Relaxed structures: amorphous Ge27As26Se35S12

A learned potential made each cell by melting and quenching, and DFT then relaxed it at 0 K.

A cell of the glass, with its volume free (26 As, 27 Ge, 12 S and 35 Se atoms), relaxed in r2SCAN+rVV10:
100
Lattice="13.9068 0 0 0 13.9068 0 0 0 13.9068" pbc="T T T"
Se 6.673 9.082 0.067
As 10.349 11.482 0.436
S 13.393 5.384 0.678
S 5.131 0.615 0.795
Ge 12.672 3.257 0.887
Ge 6.736 12.89 1.129
Se 10.326 3.105 1.177
Ge 4.79 10.044 1.17
S 6.228 3.908 1.553
S 13.673 12.615 1.561
Ge 1.039 0.54 1.731
Se 10.911 7.901 1.71
Se 8.602 0.101 2.036
Ge 3.958 6.63 2.301
Ge 12.643 6.479 2.48
Ge 5.452 1.973 2.56
S 3.677 8.801 2.682
Se 13.586 2.262 2.781
Se 5.61 11.578 2.789
Ge 5.974 5.569 3.274
Se 2.107 5.627 3.424
Se 8.879 10.552 3.35
Se 3.397 2.458 3.537
As 0.761 7.628 3.463
Ge 12.444 12.798 3.497
Ge 2.792 13.86 3.476
Ge 10.844 9.326 3.631
Ge 7.44 1.167 3.754
As 8.053 6.767 3.838
Se 12.924 10.33 3.871
Se 11.478 5.066 4.002
S 9.074 2.535 4.442
Se 0.686 0.096 4.984
As 6.562 8.357 5.078
Se 5.778 4.399 5.335
As 6.861 13.397 5.427
S 10.195 8.272 5.55
Se 2.179 10.825 5.495
As 8.502 9.795 5.687
Ge 12.942 5.243 5.829
Se 13.769 7.575 5.774
Se 0.676 3.628 5.883
As 7.97 5.356 5.94
S 8.971 13.162 6.106
Ge 9.367 1.428 6.386
As 3.463 9.072 6.519
Se 11.67 1.79 6.806
Ge 1.003 12.49 6.787
As 5.931 1.149 7.035
As 6.621 7.047 7.251
Se 12.663 11.868 7.385
Ge 1.753 7.638 7.575
Se 5.807 11.295 7.674
S 7.774 2.235 7.766
Se 11.573 5.136 7.767
Se 2.822 5.643 8.045
Se 2.791 2.148 8.081
Ge 12.107 0.034 8.409
Ge 0.874 3.971 8.358
As 11.899 7.436 8.417
Se 8.09 8.627 8.468
As 3.74 10.465 8.549
Ge 1.81 13.868 8.772
As 5.931 13.364 8.922
Se 10.049 0.227 9.536
As 0.788 8.923 9.474
S 13.809 0.745 9.707
S 5.516 3.842 9.673
Ge 9.798 7.48 9.701
As 8.921 5.205 9.913
As 3.711 12.937 10.137
As 13.474 6.906 10.231
Se 4.653 9.015 10.198
Ge 3.668 2.752 10.253
As 11.543 10.545 10.709
As 2.575 8.123 11.035
Ge 9.909 12.344 11.092
Se 10.8 4.356 11.167
Se 7.697 11.45 11.216
Se 1.088 11.931 11.322
Se 2.278 4.279 11.475
Se 4.29 0.893 11.559
As 7.317 6.24 11.592
Ge 6.268 4.052 11.791
As 10.249 8.772 11.781
As 12.29 7.47 12.347
Se 7.805 2.346 12.376
Ge 1.787 10 12.45
Se 13.22 2.112 12.798
As 12.51 11.258 12.85
Ge 9.442 3.934 13.074
Se 10.214 13.544 13.133
As 1.467 1.147 13.258
Se 8.522 6.064 13.615
Ge 7.929 11.127 13.577
Ge 4.615 4.144 13.668
As 13.605 9.197 13.652
As 2.218 3.461 13.767
Se 4.139 6.493 13.841
S 3.327 11.12 13.763

A cell of the glass, with its volume free (26 As, 27 Ge, 12 S and 35 Se atoms), relaxed in r2SCAN+rVV10:
100
Lattice="14.0983 0 0 0 14.0983 0 0 0 14.0983" pbc="T T T"
As 7.433 7.736 0.024
Ge 1.103 0.853 0.322
As 1.115 5.53 0.299
As 14.02 7.711 0.258
S 1.705 12.809 0.288
Ge 5.998 11.122 0.368
Se 4.963 5.029 0.707
As 3.635 10.524 0.737
As 10.2 9.164 0.884
Se 2.739 2.364 1.149
Ge 5.219 7.34 1.161
Ge 12.184 13.324 1.275
S 13.421 1.082 1.64
Se 12.95 11.126 1.733
Ge 9.7 1.641 1.945
S 14.053 4.705 2.059
Ge 10.351 5.262 2.237
Se 7.463 11.421 2.223
As 7.341 1.866 2.563
S 10.448 13.714 2.64
Ge 8.348 8.347 2.666
Se 8.157 5.844 2.768
S 4.48 13.766 2.835
Ge 1.597 3.476 2.922
Ge 6.713 13.582 2.95
Se 10.985 3.178 3.193
As 10.759 8.86 3.244
Ge 3.64 9.914 3.158
Se 11.862 6.743 3.347
Se 1.456 8.913 3.414
Se 5.045 8.004 3.458
Ge 0.188 10.901 3.685
Se 3.085 5.027 3.949
Se 1.487 12.783 4.148
Se 0.622 2.142 4.648
Se 7.678 1.826 4.973
Ge 3.433 11.619 5.038
As 4.45 13.877 5.126
As 4.189 3.33 5.245
Se 9.683 11.612 5.323
As 6.93 13.643 5.4
S 13.163 10.213 5.514
Se 12.581 13.969 5.718
S 6.521 5.668 6.005
Se 6.349 10.428 6.218
Ge 11.833 11.817 6.312
Ge 2.083 2.792 6.406
Se 9.192 7.95 6.453
Se 11.304 3.444 6.594
As 13.967 6.791 6.617
Se 3.425 8.311 6.834
Ge 8.623 10.215 6.886
As 2.369 10.457 6.981
As 4.769 4.806 7.13
Ge 11.357 1.17 7.318
As 0.783 4.628 7.586
Ge 7.295 7.067 7.583
Se 9.181 0.349 7.794
Ge 5.526 8.854 7.821
Se 2.079 1.184 8.156
As 6.064 2.955 8.216
As 12.167 7.262 8.305
Se 5.194 13.238 8.309
Ge 12.802 3.636 8.435
S 12.171 11.119 8.424
Se 0.299 8.141 8.494
Ge 3.588 11.492 8.92
Ge 4.365 1.282 8.991
Se 8.492 10.832 9.164
As 12.849 1.32 9.281
Se 8.205 5.901 9.402
Se 1.933 5.06 9.585
As 12.016 5.364 9.946
Se 4.988 9.847 9.921
As 10.667 11.5 10.03
Ge 9.91 13.875 9.988
Ge 6.35 4.538 10.12
Se 1.64 12.022 10.244
As 10.869 1.932 10.628
Se 4.672 6.042 10.867
Ge 0.07 5.713 11.059
Se 4.691 1.436 11.35
Se 8.076 13.371 11.396
Se 11.818 8.309 11.718
As 4.737 13.176 11.824
As 0.121 8.079 11.909
S 7.186 3.902 12.076
S 1.07 1.067 12.169
Ge 2.299 13.26 12.242
S 0.099 4.288 12.779
Ge 6.146 5.804 12.835
Se 7.055 9.784 12.824
As 11.837 1.611 12.859
As 11.635 13.223 12.967
As 9.191 13.438 13.548
As 9.488 1.834 13.633
S 5.759 13.316 13.834
Se 10.683 5.215 13.961
Ge 11.588 7.438 13.983
Se 3.484 8.332 13.971

A cell of the glass, with its volume free (26 As, 27 Ge, 12 S and 35 Se atoms), relaxed in r2SCAN+rVV10:
100
Lattice="14.0349 0 0 0 14.0349 0 0 0 14.0349" pbc="T T T"
Se 8.924 2.884 0.044
Se 11.726 8.17 0.222
As 6.841 10.065 0.27
Se 0.712 0.77 0.379
As 8.363 6.348 0.654
Se 6.09 5.448 0.858
Ge 8.847 11.302 1.105
Se 3.392 11.275 1.193
Se 8.402 13.649 1.348
Ge 13.994 4.699 1.362
S 2.159 5.072 1.631
Se 12.418 11.808 1.704
Ge 13.636 2.316 1.884
Se 11.368 1.697 2.009
As 4.345 7.682 2.102
S 0.858 8.815 2.196
Ge 6.494 8.845 2.362
As 8.605 7.663 2.702
Ge 2.925 9.563 2.723
As 10.641 10.561 2.738
S 12.854 5.966 2.865
Ge 7.15 1.136 2.963
Se 2.624 1.328 3.069
Ge 11.842 13.653 3.08
Se 9.555 4.416 3.419
Ge 0.53 7.194 3.708
Se 6.529 10.754 3.783
As 2.116 5.29 3.884
As 9.842 12.571 4.024
Se 5.495 13.644 3.965
As 0.559 1.921 4.117
As 4.329 6.367 4.167
As 7.861 5.919 4.267
S 13.555 13.974 4.537
S 8.563 0.997 4.93
Ge 4.033 1.16 4.972
As 3.292 10.342 5.069
Ge 9.548 2.918 5.266
Se 5.101 3.216 5.532
S 9.126 9.199 5.644
Se 0.975 10.679 5.572
As 11.282 6.551 5.742
As 11.889 2.517 5.942
Ge 3.593 7.958 5.943
Ge 0.207 8.435 5.863
As 6.971 9.776 5.942
Se 11.051 12.053 6.054
As 8.884 7.005 6.332
Se 2.684 0.27 6.749
Se 12.04 8.559 6.767
S 8.427 4.041 6.939
Se 7.031 12.042 6.853
As 11.806 4.555 7.345
As 9.742 13.566 7.323
Se 5.296 7.065 7.443
As 1.724 7.328 7.376
Se 1.396 3.918 7.617
Se 11.503 1.235 7.946
Ge 5.362 3.277 7.973
Se 6.434 0.973 8.095
Ge 3.09 2.154 8.136
As 9.835 3.878 8.7
Se 4.034 10.486 8.686
Ge 7.802 11.427 9.034
As 13.593 4.02 9.082
Ge 5.534 8.719 9.127
Ge 2.183 9.057 9.166
S 7.728 9.209 9.264
Se 10.027 12.181 9.345
As 0.232 10.474 9.524
Se 9.434 6.154 9.565
Se 13.548 6.416 9.782
Ge 6.841 0.39 10.333
Ge 2.964 1.492 10.51
Se 10.989 9.102 10.642
Se 13.413 0.171 10.666
S 6.538 12.24 10.683
Ge 11.373 6.744 10.805
As 2.796 7.23 10.838
Se 9.106 0.841 11.001
Ge 0.863 12.34 11.013
Se 5.106 7.743 11.236
Se 3.055 13.281 11.336
Se 6.558 3.833 11.362
Ge 5.233 1.746 11.575
S 1.7 3.051 11.566
As 8.967 3.117 11.654
Ge 13.767 9.182 11.82
Ge 0.076 1.706 12.353
S 12.411 3.171 12.576
Ge 10.065 9.235 12.861
Ge 2.883 10.45 12.936
As 13.59 5.105 12.98
Se 2.016 8.041 12.975
As 7.846 8.178 13.066
Se 0.395 11.314 13.123
S 9.951 11.413 13.133
As 11.304 6.039 13.23
Ge 6.661 3.423 13.879
Se 5.056 1.696 13.963

A cell of the glass, with its volume free (26 As, 27 Ge, 12 S and 35 Se atoms), relaxed in r2SCAN+rVV10:
100
Lattice="14.1221 0 0 0 14.1221 0 0 0 14.1221" pbc="T T T"
As 11.113 4.956 0.5
As 2.69 2.968 0.639
As 13.019 3.286 0.577
Se 5.485 12.258 0.593
Se 12.573 13.416 0.587
Se 4.89 3.986 0.681
S 9.853 7.831 0.691
Ge 11.456 1.448 0.843
Se 9.402 11.667 0.762
S 3.465 8.731 1.121
Ge 1.487 10.112 1.482
Ge 2.059 7.058 1.772
As 3.34 0.962 2.023
Se 7.534 1.595 2.279
Ge 5.333 2.363 2.346
Se 11.975 5.75 2.639
S 0.449 8.372 2.551
As 1.581 3.887 2.734
As 12.879 3.57 3.055
Se 10.855 1.846 3.162
Se 2.906 11.76 3.194
S 14.036 0.236 3.499
Se 2.97 5.667 3.456
Ge 8.658 3.189 3.783
As 7.58 5.731 3.789
Se 6.66 11.145 3.757
Ge 11.887 13.143 3.807
Se 5.847 7.546 3.977
Se 13.259 10.94 4.01
As 2.55 2.058 4.167
Ge 0.821 12.477 4.151
Se 4.718 3.083 4.53
S 9.365 8.779 4.715
Ge 7.176 9.18 4.959
S 8.78 13.893 5.132
As 9.528 6.587 5.151
As 3.75 11.706 5.529
Ge 7.006 12.642 5.566
Se 4.93 13.816 5.587
As 6.739 4.889 6.036
As 7.687 2.576 6.072
S 12.104 13.723 6.107
Se 11.49 3.48 6.158
S 1.826 12.797 6.244
Se 0.833 4.696 6.716
Se 0.979 9.421 6.943
Ge 10.101 13.486 6.923
As 8.18 6.522 7.235
Se 6.425 9.503 7.228
Ge 9.588 2.9 7.551
Se 12.159 7.012 7.55
Se 4.059 2.857 7.725
Ge 13.239 3.373 7.721
As 0.134 11.554 7.727
Se 9.593 11.317 7.752
As 7.218 11.653 7.818
Se 3.74 6.624 7.885
Se 14.055 1.168 8.048
Ge 2.544 4.611 8.367
Ge 13.739 8.442 8.613
Se 9.88 0.855 8.761
Ge 9.329 5.051 8.801
As 3.534 10.378 9.21
Se 12.405 10.264 9.369
Se 4.668 14.002 9.506
As 11.423 6.135 9.66
Ge 2.991 7.959 9.733
Ge 4.929 2.371 9.843
Se 12.632 4.029 9.915
As 1.443 11.512 9.868
Ge 1.006 1.648 10.096
S 0.817 7.446 10.223
Se 7.22 2.689 10.344
As 7.322 5.115 10.362
Ge 2.37 13.754 10.504
As 1.75 3.967 10.643
As 5.882 8.988 11.319
S 10.826 12.28 11.35
Se 7.723 12.282 11.446
S 3.76 3.296 11.471
S 9.746 8.592 11.488
Ge 5.405 12.742 11.487
As 4.098 10.64 11.611
Ge 13.044 11.519 11.578
As 4.19 7.205 11.742
Se 13.57 1.187 11.817
Se 8.092 5.291 12.665
Se 12.33 6.051 12.877
As 2.485 13.328 12.936
Ge 8.437 7.643 13.063
Ge 11.29 8.189 13.09
Ge 2.274 8.339 13.057
As 4.773 0.027 13.385
Se 9.739 1.183 13.361
Se 12.956 9.782 13.367
Ge 10.586 13.073 13.367
Ge 7.445 11.287 13.616
As 6.516 8.974 13.695
Ge 0.857 0.963 13.816
Se 1.677 5.964 13.866

A cell of the glass, with its volume free (26 As, 27 Ge, 12 S and 35 Se atoms), relaxed in r2SCAN+rVV10:
100
Lattice="13.994 0 0 0 13.994 0 0 0 13.994" pbc="T T T"
Ge 2.407 1.155 0.11
Ge 6.198 1.688 0.067
As 8.347 2.931 0.152
Ge 10.046 8.41 0.237
Se 3.006 12.886 0.317
Se 12.457 12.471 0.421
Se 4.151 2.818 0.543
S 3.888 6.7 0.929
Se 9.06 10.433 0.986
Se 6.651 13.604 1.259
Se 0.501 1.696 1.428
Ge 12.893 10.335 1.411
Se 10.382 6.535 1.628
S 1.126 10.118 1.588
S 0.192 6.999 1.79
Se 5.251 10.367 1.787
As 11.273 2.163 2.168
Ge 1.654 12.215 2.219
Ge 13.608 13.62 2.169
Ge 2.276 6.405 2.445
Ge 4.782 8.114 2.415
As 8.886 2.734 2.564
Ge 7.435 9.744 2.568
Ge 8.317 0.377 2.78
Se 7.012 7.429 2.809
As 10.211 12.77 3.023
Se 1.988 4.186 3.232
Se 12.242 4.007 3.323
S 5.904 4.265 3.307
Se 4.239 1.012 3.394
Se 11.837 9.891 3.46
As 11.882 0.413 3.866
Ge 4.062 3.291 4.019
Se 3.117 7.89 4.111
As 2.748 11.641 4.339
Se 8.817 5.636 4.804
Ge 13.814 8.994 4.795
Se 7.955 10.335 4.839
Se 7.321 13.989 5.005
Ge 3 13.938 5.099
Ge 10.743 4.352 5.158
S 1.096 1.157 5.293
As 9.2 12.329 5.27
As 0.498 11.418 5.363
Ge 6.803 4.432 5.471
Ge 7.989 2.198 6.131
Se 10.409 2.222 6.154
S 4.128 3.296 6.294
Se 0.727 4.787 6.268
Se 12.005 5.996 6.33
Ge 1.958 2.791 6.537
As 10.545 7.887 6.582
S 4.805 10.315 6.929
Se 12.583 9.088 7.048
S 6.904 7.559 7.19
Se 4.076 13.95 7.212
As 1.143 10.888 7.702
As 11.682 12.209 7.895
Ge 3.401 11.799 7.955
Se 3.425 6.981 8.088
As 6.648 5.512 8.21
Ge 5.207 8.569 8.248
Se 7.319 1.858 8.407
As 13.735 4.082 8.351
Se 7.614 11.97 8.422
As 0.031 12.968 8.437
As 9.123 5.159 8.475
S 1.312 2.447 8.659
As 10.991 0.373 8.872
As 9.617 7.557 8.928
Ge 8.578 13.986 9.296
As 11.884 10.679 9.947
Se 11.574 6.785 10.169
Ge 6.129 11.406 10.223
As 0.903 5.29 10.28
Ge 3.226 6.104 10.285
Se 3.88 12.168 10.25
Se 5.979 9.04 10.432
As 6.637 5.949 10.715
As 8.582 4.391 10.789
As 13.725 12.162 10.78
Se 4.746 4.44 10.983
Ge 11.736 13.564 11.086
Se 12.254 3.126 11.314
As 0.336 7.406 11.489
Se 10.322 11.668 11.489
Ge 7.851 0.077 11.673
Se 1.827 1.415 11.763
Se 2.688 7.82 11.845
S 6.017 1.38 11.851
Ge 0.584 3.424 11.913
Ge 10.101 6.027 11.903
Se 6.93 11.965 12.355
S 8.856 7.826 12.456
As 11.765 1.272 12.853
As 9.417 0.772 13.505
Se 12.241 9.032 13.498
Ge 13.658 6.227 13.697
S 1.05 4.41 13.814
As 11.345 5.174 13.909

A cell of the glass, with its volume free (26 As, 27 Ge, 12 S and 35 Se atoms), relaxed in r2SCAN+rVV10:
100
Lattice="13.947 0 0 0 13.947 0 0 0 13.947" pbc="T T T"
S 4.546 11.513 0.27
As 6.536 1.733 0.435
Se 11.537 2.714 0.422
As 2.795 8.908 0.521
As 13.894 13.735 0.634
As 1.592 6.83 0.954
Se 8.951 6.837 1.34
As 5.013 3.398 1.516
As 1.03 10.412 1.517
S 6.778 9.781 1.767
As 8.409 2.535 1.92
Ge 3.024 11.828 1.93
Se 0.676 3.784 1.958
Ge 12.051 0.892 2.054
Se 2.912 0.266 2.159
Se 3.519 6.199 2.337
Ge 8.475 8.681 2.754
Se 10.093 10.407 2.834
As 6.453 13.831 2.783
As 8.907 0.324 3.056
Ge 6.172 11.39 3.242
Ge 8.482 5.59 3.346
As 6.746 3.765 3.351
As 13.468 7.51 3.429
As 13.204 2.673 3.561
Ge 1.955 4.909 3.562
Se 10.718 4.711 3.744
S 4.019 10.993 3.749
As 0.965 9.561 3.867
Se 13.344 11.26 4.534
Se 7.948 7.494 4.748
Ge 11.391 9.943 4.75
Se 3.092 3.186 4.808
Se 5.514 0.563 4.856
S 11.877 7.806 4.986
Ge 0.986 1.934 5.207
Se 0.938 6.28 5.202
Se 7.236 10.971 5.309
Ge 9.042 1.154 5.411
Se 1.976 13.697 5.424
Ge 10.407 3.824 5.929
Ge 4.348 7.797 5.903
S 11.179 1.692 5.965
Se 8.078 3.296 5.968
Se 5.276 5.436 6.369
Ge 6.482 12.952 6.366
Ge 2.854 4.746 6.836
Se 10.379 10.537 6.812
Se 0.175 2.727 7.28
Se 8.481 13.77 7.329
S 6.008 8.791 7.487
Se 11.2 5.303 7.6
Ge 1.236 13.133 7.563
Ge 7.137 6.594 7.833
S 2.808 7.774 7.793
S 1.585 10.953 7.838
S 4.864 12.362 7.789
As 12.02 9.311 8.071
Se 12.902 13.156 8.178
Se 5.48 2.235 8.692
Ge 2.08 3.159 8.8
Ge 4.533 8.183 9.058
As 13.599 11.012 9.075
Ge 4.607 0.131 9.225
S 8.162 4.193 9.342
Se 2.244 0.497 9.381
Ge 10.357 4.379 9.685
As 8.727 8.812 9.678
As 7.804 11.17 9.753
Se 5.596 6.152 9.891
As 10.172 12.023 10.031
Ge 7.544 2.075 10.114
As 11.499 2.257 10.248
As 10.963 9.655 10.266
Se 13.594 3.45 10.574
Se 2.069 7.392 10.94
S 4.885 9.455 10.882
As 12.951 6.846 11.065
Se 10.519 6.23 11.222
Se 5.418 13.376 11.339
Se 1.694 11.483 11.58
Ge 6.131 7.706 11.704
Se 3.335 4.019 11.956
As 8.384 8.562 12.112
As 7.377 10.865 12.214
Ge 1.508 9.195 12.426
Ge 9.508 12.086 12.378
Se 7.123 3.366 12.529
As 13.378 4.928 12.529
Ge 11.155 1.277 12.552
Ge 1.784 5.701 12.649
As 12.647 13.17 12.58
Ge 3.483 12.727 12.668
Se 8.915 0.422 12.789
Se 13.181 8.491 12.918
Se 0.927 1.494 13.203
Ge 5.193 4.583 13.356
S 5.324 6.827 13.6
As 3.164 0.992 13.82
Se 11.27 11.659 13.874
